Fr2Ag5AuS4 (C2/m)

Fr2Ag5AuS4 was modelled from FrCu3S2 (P-3m1; itself a constructed crystal) by replacing Cu by Ag, then replacing 16.7% of the Ag by Au in an ordered pattern.

We optimised the atoms and lattice with plane-wave PBEsol in our DFT code, keeping the symmetry. We then ran the hybrid HSE06 (VASP) on the result. For comparison we relaxed it with the machine-learned potential PET-MAD-S 1.6.

Computing times, on virtual CPUs of a shared AMD EPYC server
Method | k-points | One run
PBEsol (our DFT code) | 4×4×4 | 88 s on 1 CPU
r2SCAN (our DFT code) | 4×4×4 | 85 s on 1 CPU
DD-PBE0 (our DFT code) | 3×3×3 | 1.8 min on 4 CPUs
HSE06 (VASP) | 3×3×3 | not given
PET-MAD-S 1.6 | n/a | under 1 s on 1 CPU
One run is the wall time to compute the 12-atom cell from scratch, at fixed geometry with those k-points, plus any analysis of its bands, orbitals and charges, which differs between methods. One run of DD-PBE0 (our DFT code) leaves out the run for its permittivity. Semilocal runs correct the energies, forces and stresses of HSE06 (VASP) for a coarse k-mesh, and a single run's time leaves them out.

The formation energy's elemental references include the S8 molecule. The HSE06 k-mesh is coarse, which can put its gap about 0.05 eV off.

data_Fr2Ag5AuS4
_symmetry_space_group_name_H-M 'C2/m'
_symmetry_Int_Tables_number 12
_cell_length_a 15.946
_cell_length_b 5.832
_cell_length_c 10.22
_cell_angle_alpha 90
_cell_angle_beta 128.92
_cell_angle_gamma 90
loop_
_atom_site_label
_atom_site_fract_x
_atom_site_fract_y
_atom_site_fract_z
S1 0.1353 0 0.4705
S2 0.3712 0 0.0385
Au1 0 0.5 0
Ag1 0 0 0.5
Ag2 0.0033 0.2501 0.2556
Fr1 0.2469 0 0.2476

Band gap (eV): PBEsol gives 1.86, HSE06 gives 2.79
Formation energy (eV/atom): PBEsol gives −0.417, PET-MAD-S 1.6 gives −0.520
Volume per atom (Å³): PBEsol gives 30.81, PET-MAD-S 1.6 gives 31.70
Mean static permittivity: PBEsol gives 7.6
Bulk modulus (GPa): PBEsol gives 13, PET-MAD-S 1.6 gives 13
Harmonic-mean hole mass (m_e): PBEsol gives 0.54

In PBEsol the gap is indirect; the valence edge is mainly S p and Ag d. BEEF-vdW in the program VASP disagrees on the volume per atom, giving 34.96 Å³.

At 0 K, PBEsol finds no imaginary vibration at the zone centre.